Relaxed point defects in GeI2Ba3 (C2/m)

Each is one defect in a periodic cell, named by the atoms that it adds and removes. Nearby atoms may have rearranged, and its site needn't be the most stable one. Unless it was free, the lattice is the bulk crystal's, which may come from another functional.

One I vacancy (Ba24Ge8I15, charge +1), relaxed in r2SCAN:
47
Lattice="-7.2258 -7.4734 8.2961 -7.2258 7.4734 8.2961 -10.0608 -7.4734 -8.3581" pbc="T T T"
I -11.51 -7.439 -4.209
I -7.188 -5.161 -4.194
Ba -14.609 -12.221 -1.818
Ba -14.134 -7.472 -1.826
Ba -10.203 -4.745 -1.834
Ba -5.885 -2.75 -1.817
Ba -14.538 -2.735 -1.845
Ge -12.958 -9.993 -0.096
I -17.282 -7.478 -0.054
Ge -12.944 -4.966 -0.061
I -8.622 -7.451 -0.006
Ge -17.297 -2.521 -0.031
Ge -8.628 -2.514 -0.025
Ba -15.711 -10.212 1.722
Ba -11.788 -7.489 1.701
Ba -15.642 -4.746 1.69
Ba -2.782 -2.663 1.747
Ba -16.113 -0.003 1.699
Ba -7.471 0.009 1.716
Ba -7.058 -4.739 1.792
Ba -11.376 -2.736 1.753
I -18.739 -9.736 4.086
I -14.438 -7.479 4.088
I -10.091 -5.178 4.117
I -14.406 -2.298 4.09
I -5.792 -2.292 4.15
I -10.097 0.008 4.119
I -5.781 2.315 4.133
Ba -13.132 -4.738 6.442
Ba -17.02 -7.537 6.541
Ba -8.402 -7.488 6.533
Ba -17.405 -2.658 6.49
Ba -8.814 -2.735 6.483
Ba -12.724 0.009 6.518
Ba -8.794 2.715 6.516
I -20.195 -7.472 8.226
I -11.566 -7.462 8.248
Ge -15.88 -4.96 8.22
Ge -7.243 -4.968 8.296
Ge -11.563 -2.513 8.259
Ge -11.534 2.511 8.313
Ba -18.623 -4.756 10.011
Ba -10.391 -0.065 9.993
Ba -9.984 -4.745 10.069
Ba -14.307 -2.745 10.05
I -17.325 -2.327 12.417
I -12.977 -0.008 12.439

One I vacancy (Ba24Ge8I15, charge -1), relaxed in r2SCAN:
47
Lattice="-7.2258 -7.4734 8.2961 -7.2258 7.4734 8.2961 -10.0608 -7.4734 -8.3581" pbc="T T T"
I -11.563 -7.485 -4.205
I -7.223 -5.149 -4.189
Ba -14.539 -12.218 -1.828
Ba -10.239 -4.754 -1.83
Ba -5.882 -2.751 -1.815
Ba -14.538 -2.727 -1.833
Ba -14.333 -7.468 -1.704
Ge -12.975 -9.979 -0.043
I -8.646 -7.471 -0.032
Ge -12.979 -4.963 -0.049
Ge -8.647 -2.519 -0.037
Ba -15.806 -10.067 1.644
Ba -15.8 -4.877 1.647
Ba -11.794 -7.476 1.693
Ba -11.402 -2.75 1.746
Ba -16.121 -0.001 1.704
Ba -7.484 -0.004 1.725
Ba -7.046 -4.75 1.758
I -18.777 -9.824 4.131
I -10.065 -5.152 4.105
I -18.776 -5.134 4.138
I -14.456 -2.327 4.115
I -5.733 -2.345 4.09
I -10.174 -0.003 4.054
I -5.732 2.347 4.095
I -14.344 -7.477 4.168
Ba -17.032 -7.474 6.5
Ba -8.396 -7.477 6.518
Ba -13.112 -4.731 6.48
Ba -17.467 -2.728 6.467
Ba -12.719 -0.003 6.529
Ba -8.717 -2.602 6.572
Ba -8.709 2.589 6.577
I -20.182 -7.47 8.25
I -11.552 -7.477 8.267
Ge -15.868 -4.959 8.262
Ge -7.228 -4.974 8.293
Ge -11.535 -2.514 8.272
Ge -11.539 2.5 8.264
Ge -7.225 4.969 8.284
Ba -10.18 -0.008 9.925
Ba -18.631 -4.723 10.039
Ba -9.973 4.741 10.047
Ba -9.977 -4.755 10.053
Ba -14.274 -2.727 10.055
I -17.295 -2.33 12.409
I -12.951 0.009 12.429

One Ge vacancy (Ba24Ge7I16, charge +2), relaxed in r2SCAN:
47
Lattice="-7.2258 -7.4734 8.2961 -7.2258 7.4734 8.2961 -10.0608 -7.4734 -8.3581" pbc="T T T"
I -11.499 -7.461 -4.231
I -7.208 -5.159 -4.215
Ba -14.444 -12.181 -1.884
Ba -14.518 -2.735 -1.852
Ba -14.129 -7.455 -1.82
Ba -10.211 -4.738 -1.819
Ba -5.894 -2.732 -1.807
Ge -17.283 -2.435 -0.063
Ge -13.037 -10.019 -0.044
Ge -12.98 -4.969 -0.033
Ge -8.64 -2.503 -0.036
Ba -11.775 -7.455 1.703
Ba -15.705 -4.759 1.729
Ba -11.388 -2.731 1.74
Ba -16.084 -0.089 1.727
Ba -7.471 -0.004 1.717
Ba -15.637 -10.159 1.772
Ba -7.071 -4.738 1.754
I -18.736 -9.8 4.057
I -14.421 -7.469 4.088
I -18.747 -5.163 4.092
I -10.068 -5.156 4.146
I -14.421 -2.319 4.115
I -10.09 0.001 4.139
I -5.757 2.311 4.137
I -5.77 -2.326 4.179
Ba -8.421 -7.558 6.504
Ba -17.037 -7.475 6.512
Ba -13.132 -4.755 6.471
Ba -17.42 -2.725 6.476
Ba -8.871 -2.684 6.456
Ba -12.735 0.023 6.525
Ba -8.805 2.716 6.501
I -20.213 -7.453 8.238
I -11.517 -7.451 8.289
Ge -15.864 -4.947 8.264
Ge -11.474 -2.542 8.269
I -7.222 -0.052 8.29
I -15.863 0.002 8.267
Ge -11.527 2.505 8.266
Ba -10.378 0.018 10.05
Ba -18.6 -4.755 10.051
Ba -10.058 -4.704 10.107
Ba -14.311 -2.727 10.051
Ba -9.989 4.743 10.08
I -17.311 -2.314 12.419
I -13.008 0.009 12.461

One Ge vacancy (Ba24Ge7I16, charge +3, atomic moments summing to 0.2 μB), loosely relaxed in r2SCAN:
47
Lattice="-7.2258 -7.4734 8.2961 -7.2258 7.4734 8.2961 -10.0608 -7.4734 -8.3581" pbc="T T T"
I -11.492 -7.436 -4.251
I -7.226 -5.154 -4.238
Ba -14.512 -2.724 -1.851
Ba -14.132 -7.452 -1.829
Ba -10.204 -4.737 -1.817
Ba -5.895 -2.735 -1.797
Ge -17.284 -2.419 -0.062
Ge -13.052 -10.024 -0.045
Ge -12.983 -4.972 -0.038
Ge -8.64 -2.501 -0.034
Ba -11.752 -7.442 1.697
Ba -15.704 -4.784 1.713
Ba -11.387 -2.734 1.73
Ba -7.474 -0.008 1.718
Ba -7.076 -4.737 1.753
Ba -16.017 -0.19 1.796
Ba -15.574 -10.037 1.861
I -18.719 -9.816 4.018
I -14.393 -7.466 4.095
I -18.726 -5.155 4.091
I -14.422 -2.336 4.122
I -10.116 0.004 4.136
I -5.779 2.317 4.133
I -10.052 -5.151 4.169
I -5.787 -2.339 4.208
Ba -21.542 -4.716 6.33
Ba -8.487 -7.659 6.434
Ba -8.934 -2.565 6.369
Ba -17.033 -7.481 6.512
Ba -13.124 -4.775 6.481
Ba -17.394 -2.709 6.486
Ba -12.757 0.034 6.535
Ba -8.806 2.69 6.517
I -20.219 -7.452 8.225
I -11.512 -7.449 8.298
Ge -15.865 -4.947 8.265
Ge -11.457 -2.551 8.273
I -7.223 -0.061 8.293
I -15.867 0 8.265
Ge -11.524 2.501 8.27
Ba -18.609 -4.771 10.046
Ba -14.337 -2.71 10.042
Ba -10.376 0.02 10.059
Ba -9.995 4.751 10.082
Ba -10.189 -4.718 10.19
I -17.31 -2.334 12.4
I -13.011 0.033 12.483

One Ba vacancy (Ba23Ge8I16, charge -2), loosely relaxed in r2SCAN:
47
Lattice="-7.2258 -7.4734 8.2961 -7.2258 7.4734 8.2961 -10.0608 -7.4734 -8.3581" pbc="T T T"
I -11.532 -7.429 -4.217
I -7.158 -5.282 -4.139
Ba -10.229 -4.734 -1.852
Ba -14.147 -7.504 -1.758
Ba -5.939 -2.761 -1.84
Ba -14.568 -2.741 -1.798
Ba -14.605 -12.097 -1.67
Ge -12.722 -9.941 -0.228
I -8.63 -7.465 -0.007
Ge -12.957 -4.953 -0.047
Ge -17.303 -2.547 -0.007
Ge -8.653 -2.518 -0.026
I -4.331 -0.018 0.001
Ba -11.849 -7.524 1.681
Ba -15.731 -4.795 1.733
Ba -7.477 -0.003 1.722
Ba -16.148 0.078 1.669
Ba -7.072 -4.742 1.778
Ba -11.393 -2.748 1.755
I -18.725 -5.179 4.082
I -10.086 -5.153 4.096
I -14.356 -2.35 4.072
I -5.786 -2.31 4.144
I -10.097 -0.004 4.112
I -5.785 2.318 4.138
I -18.929 -9.759 4.219
I -14.296 -7.367 4.231
Ba -17.345 -2.73 6.383
Ba -17.026 -7.474 6.495
Ba -8.435 -7.536 6.48
Ba -13.078 -4.732 6.526
Ba -8.769 -2.743 6.543
Ba -12.71 0.005 6.533
Ba -8.805 2.735 6.519
Ge -7.374 -5.129 8.139
I -7.255 0.027 8.206
I -20.203 -7.465 8.257
Ge -15.839 -4.986 8.282
Ge -11.545 -2.494 8.297
Ge -11.554 2.523 8.304
Ba -18.675 -4.685 9.989
Ba -14.287 -2.736 10.049
Ba -10.332 0.004 10.04
Ba -9.885 -4.699 10.076
Ba -9.975 4.746 10.101
I -17.368 -2.351 12.395
I -12.998 -0.004 12.406

One Ba vacancy (Ba23Ge8I16, charge -1, atomic moments summing to 0.4 μB), loosely relaxed in r2SCAN:
47
Lattice="-7.2258 -7.4734 8.2961 -7.2258 7.4734 8.2961 -10.0608 -7.4734 -8.3581" pbc="T T T"
I -11.53 -7.437 -4.216
I -7.157 -5.285 -4.136
Ba -14.541 -12.185 -1.803
Ba -14.177 -7.484 -1.783
Ba -10.223 -4.739 -1.847
Ba -5.94 -2.76 -1.838
Ba -14.564 -2.741 -1.802
Ge -12.782 -9.982 -0.235
I -8.643 -7.471 -0.007
Ge -12.966 -4.974 -0.047
Ge -17.296 -2.522 -0.015
Ge -8.657 -2.516 -0.025
I -4.315 0.005 0.004
Ba -11.847 -7.511 1.684
Ba -15.731 -4.793 1.732
Ba -11.396 -2.746 1.742
Ba -16.105 0.038 1.704
Ba -7.476 -0.007 1.714
Ba -7.084 -4.749 1.763
I -18.732 -5.164 4.096
I -10.081 -5.158 4.12
I -14.377 -2.347 4.084
I -5.784 -2.31 4.146
I -10.1 -0.012 4.117
I -5.774 2.32 4.122
I -18.929 -9.761 4.207
I -14.29 -7.362 4.224
Ba -17.365 -2.732 6.425
Ba -17.019 -7.484 6.492
Ba -8.429 -7.517 6.525
Ba -13.086 -4.734 6.529
Ba -8.781 -2.693 6.507
Ba -12.719 0.01 6.542
Ba -8.815 2.743 6.517
Ge -7.297 -5.106 8.134
I -7.27 0.043 8.21
I -20.197 -7.466 8.251
Ge -15.859 -4.98 8.291
Ge -11.522 -2.503 8.298
Ge -11.553 2.525 8.306
Ba -18.671 -4.725 10.006
Ba -10.344 0.015 10.049
Ba -9.906 -4.69 10.091
Ba -14.282 -2.738 10.058
Ba -9.988 4.749 10.099
I -17.351 -2.327 12.403
I -13.009 0.014 12.429

One interstitial I atom (Ba24Ge8I17, charge +1), relaxed in r2SCAN:
49
Lattice="-7.2258 -7.4734 8.2961 -7.2258 7.4734 8.2961 -10.0608 -7.4734 -8.3581" pbc="T T T"
I -11.513 -7.616 -4.288
I -7.127 -5.262 -4.196
Ba -6.092 -2.404 -2.163
Ba -14.499 -12.183 -1.853
Ba -14.41 -2.695 -1.863
Ba -14.058 -7.5 -1.808
Ba -10.075 -4.897 -1.752
Ge -17.238 -12.43 -0.072
Ge -12.91 -4.914 -0.083
Ge -8.541 -2.555 -0.058
Ge -12.873 -9.997 -0.047
I -16.942 -7.666 0.146
Ba -15.729 -4.69 1.609
Ba -16.097 -0.028 1.649
Ba -11.834 -7.435 1.676
Ba -11.399 -2.698 1.734
Ba -7.403 -0.04 1.728
Ba -15.579 -10.34 1.779
Ba -7.365 -4.725 2.033
I -14.517 -7.251 4.01
I -18.77 -5.166 4.027
I -14.389 -2.278 4.107
I -10.087 0.024 4.148
I -5.549 2.282 4.065
I -18.515 -10.072 4.22
I -10.226 -5.039 4.234
I -5.773 -2.298 4.172
Ba -8.417 3.125 5.879
Ba -17.043 -7.462 6.532
Ba -8.413 -7.35 6.503
Ba -13.131 -4.678 6.505
Ba -17.408 -2.77 6.464
Ba -8.744 -2.611 6.627
Ba -12.712 0.038 6.644
Ge -7.222 5.01 8.113
I -11.557 -7.453 8.187
I -20.164 -7.447 8.244
I -9.993 1.565 8.173
Ge -12.361 3.014 8.19
Ge -15.831 -5.017 8.307
Ge -11.52 -2.532 8.423
I -15.851 -0.08 8.363
Ba -10.009 4.706 9.883
Ba -9.911 -4.891 10.049
Ba -18.568 -4.741 10.065
Ba -14.279 -2.765 10.072
Ba -10.257 -0.559 10.544
I -17.378 -2.068 12.294
I -13.046 0.029 12.458

One interstitial I atom (Ba24Ge8I17, charge -1), relaxed in r2SCAN:
49
Lattice="-7.2258 -7.4734 8.2961 -7.2258 7.4734 8.2961 -10.0608 -7.4734 -8.3581" pbc="T T T"
I -11.588 -7.479 -4.274
I -7.213 -5.18 -4.217
Ba -10.269 -4.678 -1.896
Ba -14.533 -12.134 -1.81
Ba -14.114 -7.474 -1.788
Ba -14.547 -2.817 -1.816
Ba -5.964 -2.771 -1.771
Ge -17.287 -2.534 -0.052
Ge -8.716 -2.475 -0.057
Ge -17.276 -12.413 -0.046
Ge -12.931 -9.95 -0.042
I -17.259 -7.471 -0.022
Ge -12.942 -4.994 -0.04
Ba -15.663 -10.207 1.749
Ba -11.655 -7.471 1.707
Ba -15.673 -4.738 1.749
Ba -7.102 -4.686 1.721
Ba -11.455 -2.66 1.693
Ba -16.13 -0.002 1.688
Ba -7.489 -0.009 1.68
I -8.437 -7.493 3.082
I -18.666 -9.794 4.02
I -18.66 -5.133 4.024
I -14.384 -7.471 4.095
I -14.44 -2.298 4.082
I -5.789 -2.293 4.136
I -10.051 -0.004 4.124
I -5.782 2.276 4.134
I -10.479 -4.675 4.301
Ba -17.475 -2.785 6.409
Ba -17.067 -7.47 6.457
Ba -8.325 -7.471 6.528
Ba -13.171 -4.709 6.513
Ba -12.664 -0.002 6.511
Ba -8.794 -2.676 6.557
Ba -8.807 2.674 6.561
I -15.921 0.018 7.634
I -20.221 -7.469 8.234
I -11.538 -7.474 8.241
Ge -15.926 -5.001 8.238
Ge -11.55 -2.502 8.316
Ge -11.559 2.5 8.327
Ba -18.673 -4.811 9.988
Ba -14.301 -2.811 10.022
Ba -10.36 0 10.043
Ba -9.974 -4.743 10.062
Ba -9.986 4.742 10.068
I -17.751 -2.817 12.613
I -12.293 0.005 12.886

One interstitial Ge atom (Ba24Ge9I16, charge +2), loosely relaxed in r2SCAN:
49
Lattice="-7.2258 -7.4734 8.2961 -7.2258 7.4734 8.2961 -10.0608 -7.4734 -8.3581" pbc="T T T"
I -11.475 -7.517 -4.2
I -7.31 -5.185 -3.855
Ba -14.216 -7.455 -1.907
Ba -10.222 -4.798 -1.79
Ba -14.548 -2.821 -1.847
Ba -5.895 -2.748 -1.76
I -12.853 -0.257 -0.237
Ge -16.989 -12.289 -0.081
Ge -12.999 -5.149 -0.051
Ge -17.267 -2.466 -0.068
Ge -13.272 -10.171 -0.031
Ge -8.667 -2.522 0.012
I -4.289 0.021 0.009
Ge -14.596 -12.158 0.703
Ba -11.812 -7.576 1.721
Ba -15.704 -4.706 1.731
Ba -7.506 -0.009 1.716
Ba -7.108 -4.768 1.753
Ba -11.399 -2.823 1.759
Ba -15.893 0.022 1.756
Ba -16.031 -9.654 1.966
I -18.62 -5.171 4.06
I -5.843 -2.225 4.06
I -10.14 -0.035 4.134
I -5.726 2.281 4.099
I -18.823 -9.827 4.152
I -14.348 -7.407 4.161
I -10.09 -5.226 4.161
I -14.437 -2.355 4.189
Ba -21.733 -4.807 5.814
Ba -8.824 -2.642 6.416
Ba -16.994 -7.507 6.531
Ba -13.117 -4.747 6.531
Ba -17.465 -2.799 6.542
Ba -8.847 2.827 6.486
Ba -8.35 -7.457 6.618
Ba -12.724 -0.014 6.592
I -7.3 0.129 8.158
Ge -15.916 -4.949 8.286
Ge -11.443 -2.573 8.325
I -15.901 -0.085 8.323
Ge -11.536 2.505 8.356
Ba -10.388 0.002 10.045
Ba -18.753 -4.946 10.091
Ba -9.915 -4.781 10.103
Ba -14.311 -2.792 10.099
Ba -9.934 4.771 10.078
I -17.378 -2.329 12.405
I -13.071 -0.1 12.413

One interstitial Ge atom (Ba24Ge9I16, charge -2), loosely relaxed in r2SCAN:
49
Lattice="-7.2258 -7.4734 8.2961 -7.2258 7.4734 8.2961 -10.0608 -7.4734 -8.3581" pbc="T T T"
I -11.436 -7.533 -4.121
I -7.15 -5.087 -4.109
Ba -14.164 -7.479 -1.884
Ba -10.2 -4.739 -1.852
Ba -14.576 -12.261 -1.801
Ba -14.557 -2.728 -1.821
Ba -5.9 -2.712 -1.757
Ge -12.974 -9.922 -0.119
Ge -12.955 -4.981 -0.104
I -8.689 -7.459 0.025
Ge -17.234 -2.601 0.004
Ge -8.635 -2.508 0.023
I -12.886 -0.063 -0.012
I -4.251 -0.021 0.098
Ge -16.697 -13.113 0.657
Ba -15.779 -10.158 1.582
Ba -11.833 -7.482 1.687
Ba -15.732 -4.938 1.667
Ba -11.428 -2.8 1.73
Ba -7.512 0.017 1.774
Ba -7.061 -4.706 1.874
Ba -15.806 -0.54 2.086
I -5.671 -2.198 4.025
I -10.351 0.306 3.952
I -18.701 -9.765 4.056
I -14.431 -7.556 4.126
I -18.714 -5.221 4.108
I -10.216 -5.213 4.072
I -5.76 2.362 4.111
I -14.272 -2.698 4.27
Ba -9.243 -2.276 6.023
Ba -17.441 -2.756 6.475
Ba -8.849 2.815 6.496
Ba -17.041 -7.471 6.56
Ba -13.049 -4.86 6.638
Ba -12.849 0.078 6.575
Ba -8.29 -7.368 6.665
Ge -7.614 -4.197 7.453
I -7.31 0.051 8.088
Ge -11.647 -2.405 8.246
Ge -15.891 -4.963 8.31
Ge -11.565 2.539 8.345
Ba -9.749 -4.694 9.914
Ba -18.733 -4.661 10.007
Ba -10.351 -0.001 9.989
Ba -14.298 -2.734 10.085
Ba -9.916 4.736 10.126
I -17.338 -2.23 12.459
I -12.966 -0.028 12.456

One interstitial Ge atom (Ba24Ge9I16, charge -4), relaxed in r2SCAN:
49
Lattice="-7.2258 -7.4734 8.2961 -7.2258 7.4734 8.2961 -10.0608 -7.4734 -8.3581" pbc="T T T"
I -11.61 -7.476 -4.296
I -7.25 -5.182 -4.228
Ba -10.26 -4.679 -1.9
Ba -14.572 -12.129 -1.811
Ba -14.568 -2.835 -1.802
Ba -5.946 -2.799 -1.751
Ba -14.071 -7.475 -1.73
Ge -8.738 -2.471 -0.058
Ge -17.293 -12.395 -0.05
Ge -12.918 -9.963 -0.033
I -17.247 -7.471 -0.028
Ge -12.914 -4.993 -0.029
Ge -17.296 -2.563 -0.044
I -13 -0.001 -0.001
Ba -16.177 -0.003 1.624
Ba -15.657 -10.213 1.731
Ba -15.657 -4.741 1.735
Ba -11.441 -2.678 1.729
Ba -7.488 0.002 1.673
Ba -11.448 -7.48 1.807
Ba -7.206 -4.854 1.791
Ge -8.384 -7.475 3.144
I -18.599 -9.807 3.991
I -18.61 -5.141 3.999
I -14.363 -7.469 4.109
I -14.471 -2.289 4.071
I -5.801 -2.267 4.145
I -10.08 -0.004 4.107
I -5.797 2.273 4.146
I -10.483 -4.73 4.298
Ba -8.369 -7.48 6.32
Ba -17.487 -2.794 6.396
Ba -17.066 -7.469 6.46
Ba -8.829 -2.699 6.522
Ba -12.684 0.006 6.51
Ba -8.828 2.688 6.527
Ba -13.176 -4.666 6.55
I -15.941 0.001 7.581
I -11.549 -7.471 8.244
Ge -15.961 -5 8.245
Ge -11.549 -2.474 8.316
Ge -11.551 2.481 8.326
Ba -18.669 -4.799 10.026
Ba -10.002 -4.734 10.037
Ba -10.366 0 10.031
Ba -9.999 4.736 10.041
Ba -14.432 -2.611 10.084
I -17.686 -2.747 12.589
I -12.132 -0.02 12.927

One interstitial Ge atom (Ba24Ge9I16, charge +1, atomic moments summing to 0.4 μB), relaxed in r2SCAN:
49
Lattice="-7.2258 -7.4734 8.2961 -7.2258 7.4734 8.2961 -10.0608 -7.4734 -8.3581" pbc="T T T"
I -11.471 -7.501 -4.209
I -7.295 -5.215 -3.833
Ba -14.206 -7.476 -1.891
Ba -14.557 -2.827 -1.854
Ba -10.221 -4.793 -1.791
Ba -5.895 -2.751 -1.754
I -12.844 -0.303 -0.232
Ge -17.025 -12.271 -0.092
Ge -12.991 -5.123 -0.057
Ge -17.268 -2.462 -0.06
Ge -13.257 -10.113 -0.047
Ge -8.651 -2.526 0.012
I -4.288 0.022 0.015
Ge -14.596 -12.124 0.701
Ba -11.832 -7.578 1.717
Ba -15.702 -4.713 1.725
Ba -7.507 -0.011 1.72
Ba -15.897 0.057 1.725
Ba -7.095 -4.77 1.763
Ba -11.391 -2.832 1.755
Ba -15.996 -9.703 1.966
I -18.618 -5.184 4.043
I -5.825 -2.241 4.066
I -10.139 -0.027 4.136
I -5.744 2.278 4.097
I -18.834 -9.817 4.157
I -14.348 -7.4 4.179
I -10.094 -5.224 4.161
I -14.434 -2.35 4.175
Ba -21.739 -4.826 5.895
Ba -8.813 -2.665 6.448
Ba -17.001 -7.514 6.527
Ba -13.133 -4.742 6.536
Ba -17.491 -2.788 6.541
Ba -8.842 2.824 6.495
Ba -8.336 -7.444 6.612
Ba -12.726 -0.017 6.59
I -7.299 0.125 8.172
Ge -15.931 -4.956 8.279
Ge -11.473 -2.568 8.312
I -15.907 -0.08 8.32
Ge -11.53 2.5 8.35
Ba -10.382 -0.006 10.04
Ba -18.781 -4.93 10.065
Ba -9.885 -4.75 10.081
Ba -14.316 -2.8 10.083
Ba -9.93 4.77 10.083
I -17.378 -2.337 12.408
I -13.066 -0.104 12.39

One interstitial Ge atom (Ba24Ge9I16, charge -1, atomic moments summing to 0.4 μB), loosely relaxed in r2SCAN:
49
Lattice="-7.2258 -7.4734 8.2961 -7.2258 7.4734 8.2961 -10.0608 -7.4734 -8.3581" pbc="T T T"
I -11.436 -7.525 -4.131
I -7.146 -5.093 -4.121
Ba -14.168 -7.477 -1.876
Ba -10.198 -4.741 -1.851
Ba -14.553 -12.236 -1.824
Ba -14.545 -2.727 -1.817
Ba -5.895 -2.713 -1.772
Ge -12.994 -9.941 -0.111
Ge -12.955 -4.981 -0.104
I -8.684 -7.468 0.029
Ge -17.241 -2.59 0.008
Ge -8.634 -2.512 0.011
I -12.915 -0.042 -0.018
I -4.249 -0.024 0.092
Ge -16.777 -13.121 0.665
Ba -15.777 -10.145 1.611
Ba -11.835 -7.479 1.694
Ba -15.728 -4.94 1.673
Ba -11.415 -2.798 1.721
Ba -7.508 0.009 1.761
Ba -7.063 -4.713 1.855
Ba -15.808 -0.553 2.091
I -10.342 0.326 3.947
I -5.693 -2.231 4.049
I -18.711 -9.778 4.056
I -14.432 -7.547 4.125
I -18.734 -5.213 4.123
I -10.206 -5.2 4.071
I -5.738 2.358 4.099
I -14.265 -2.694 4.268
Ba -9.238 -2.237 6.014
Ba -17.439 -2.756 6.479
Ba -8.852 2.811 6.496
Ba -17.039 -7.475 6.555
Ba -13.05 -4.876 6.616
Ba -12.846 0.077 6.57
Ba -8.3 -7.396 6.655
Ge -7.599 -4.166 7.486
I -7.305 0.058 8.102
Ge -11.586 -2.454 8.246
Ge -15.876 -4.96 8.3
Ge -11.564 2.523 8.33
Ba -18.704 -4.652 10.006
Ba -9.834 -4.691 9.978
Ba -10.343 0.007 9.997
Ba -14.291 -2.733 10.074
Ba -9.92 4.73 10.12
I -17.312 -2.23 12.449
I -12.968 -0.016 12.459

One interstitial Ge atom (Ba24Ge9I16, charge -3, atomic moments summing to 0.5 μB), relaxed in r2SCAN:
49
Lattice="-7.2258 -7.4734 8.2961 -7.2258 7.4734 8.2961 -10.0608 -7.4734 -8.3581" pbc="T T T"
I -11.622 -7.476 -4.291
I -7.215 -5.171 -4.236
Ba -10.26 -4.679 -1.905
Ba -14.565 -12.136 -1.796
Ba -14.559 -2.824 -1.789
Ba -5.947 -2.784 -1.77
Ba -14.087 -7.476 -1.74
Ge -8.708 -2.482 -0.058
Ge -17.293 -12.387 -0.037
Ge -12.916 -9.974 -0.038
I -17.241 -7.474 -0.029
Ge -12.909 -4.986 -0.034
Ge -17.29 -2.569 -0.04
I -13.006 -0.001 0.032
Ba -15.66 -10.2 1.743
Ba -15.66 -4.756 1.744
Ba -11.428 -2.694 1.729
Ba -16.191 -0.006 1.653
Ba -7.481 0.002 1.677
Ba -11.524 -7.481 1.791
Ba -7.194 -4.898 1.759
Ge -8.506 -7.46 3.168
I -18.621 -9.81 3.998
I -18.623 -5.143 3.996
I -14.376 -7.471 4.113
I -14.447 -2.305 4.062
I -5.801 -2.3 4.133
I -10.062 -0.004 4.099
I -5.802 2.301 4.127
I -10.431 -4.733 4.304
Ba -8.352 -7.476 6.381
Ba -17.486 -2.796 6.389
Ba -17.075 -7.469 6.473
Ba -13.173 -4.682 6.524
Ba -8.814 -2.68 6.538
Ba -12.677 0.003 6.476
Ba -8.817 2.669 6.544
I -15.929 0.001 7.566
I -11.548 -7.475 8.241
Ge -15.93 -4.986 8.244
Ge -11.563 -2.475 8.303
Ge -11.565 2.48 8.311
Ba -18.655 -4.785 10.023
Ba -10.01 -4.72 10.046
Ba -14.422 -2.557 10.05
Ba -10.367 -0.001 10.031
Ba -10.011 4.727 10.042
I -17.652 -2.749 12.6
I -12.15 -0.014 12.926

One interstitial Ba atom (Ba25Ge8I16, charge +2), relaxed in r2SCAN:
49
Lattice="-7.2258 -7.4734 8.2961 -7.2258 7.4734 8.2961 -10.0608 -7.4734 -8.3581" pbc="T T T"
I -11.512 -7.483 -4.207
I -7.256 -5.216 -4.141
Ba -14.518 -12.197 -1.88
Ba -10.311 -4.628 -1.869
Ba -14.661 -2.748 -1.941
Ba -14.07 -7.486 -1.766
Ba -5.988 -2.772 -1.76
I -8.602 -7.232 -0.284
Ge -17.144 -12.425 -0.06
I -17.206 -7.5 -0.063
Ge -13.062 -4.852 -0.109
Ge -12.782 -9.994 0.048
Ge -8.717 -2.449 0.014
Ba -15.806 -4.694 1.692
Ba -16.125 -0.042 1.675
Ba -7.464 -0.001 1.743
Ba -15.658 -10.206 1.765
Ba -12.034 -7.06 1.794
Ba -7.073 -4.72 1.78
Ba -11.432 -2.687 1.754
I -18.797 -5.229 4.036
I -18.73 -9.738 4.056
I -10.105 -5.141 4.13
I -14.4 -2.329 4.106
I -5.714 -2.292 4.132
I -10.073 -0.079 4.139
I -14.521 -7.388 4.153
I -5.668 2.142 4.173
Ba -17.477 -2.836 6.122
Ba -17.061 -7.481 6.525
Ba -13.106 -4.723 6.517
Ba -8.675 -2.749 6.458
Ba -12.663 -0.041 6.529
Ba -8.812 2.672 6.525
Ba -8.388 -7.437 6.552
I -20.291 -7.599 8.074
Ge -11.378 -2.564 8.227
I -11.565 -7.447 8.277
Ge -11.577 2.472 8.294
Ge -7.283 4.979 8.27
Ge -15.914 -4.859 8.369
Ba -17.156 -2.302 9.607
Ba -10.298 0.007 9.991
Ba -10.031 4.759 10.029
Ba -18.913 -5.231 10.067
Ba -9.818 -4.791 10.057
Ba -13.736 -2.834 10.194
I -12.998 0.037 12.4
I -17.555 -2.339 12.866

I in place of one Ge atom (Ba24Ge7I17, charge +3), relaxed in r2SCAN:
48
Lattice="-7.2258 -7.4734 8.2961 -7.2258 7.4734 8.2961 -10.0608 -7.4734 -8.3581" pbc="T T T"
I -11.512 -7.41 -4.294
I -7.246 -5.161 -4.26
Ba -14.526 -2.738 -1.86
Ba -14.123 -7.458 -1.836
Ba -10.213 -4.726 -1.839
Ba -5.899 -2.743 -1.801
Ge -13.025 -10.008 -0.047
I -8.649 -7.458 -0.036
Ge -12.983 -4.972 -0.045
Ge -8.644 -2.51 -0.04
I -4.283 0.018 0.009
Ba -11.737 -7.43 1.698
Ba -15.705 -4.813 1.7
Ba -11.389 -2.746 1.729
Ba -7.485 -0.013 1.721
Ba -7.075 -4.726 1.77
Ba -15.998 -0.272 1.822
Ba -15.504 -9.97 1.904
I -18.695 -9.822 3.99
I -14.357 -7.439 4.123
I -18.686 -5.155 4.072
I -14.408 -2.372 4.135
I -10.158 0.028 4.107
I -10.049 -5.162 4.197
I -5.823 -2.355 4.24
I -5.826 2.32 4.152
Ba -21.458 -4.696 6.299
Ba -9.011 -2.502 6.327
Ba -8.518 -7.741 6.405
Ba -17.03 -7.484 6.505
Ba -13.124 -4.775 6.493
Ba -17.381 -2.712 6.477
Ba -12.782 0.044 6.529
Ba -8.811 2.663 6.522
I -20.233 -7.458 8.219
Ge -15.871 -4.956 8.266
I -7.225 -4.946 8.298
Ge -11.493 -2.535 8.275
I -7.226 -0.095 8.289
Ge -11.534 2.498 8.271
Ge -7.227 5.028 8.291
Ba -18.617 -4.768 10.038
Ba -14.359 -2.712 10.048
Ba -10.394 0.014 10.063
Ba -9.99 4.736 10.082
Ba -10.278 -4.696 10.222
I -17.334 -2.373 12.387
I -13.006 0.068 12.523
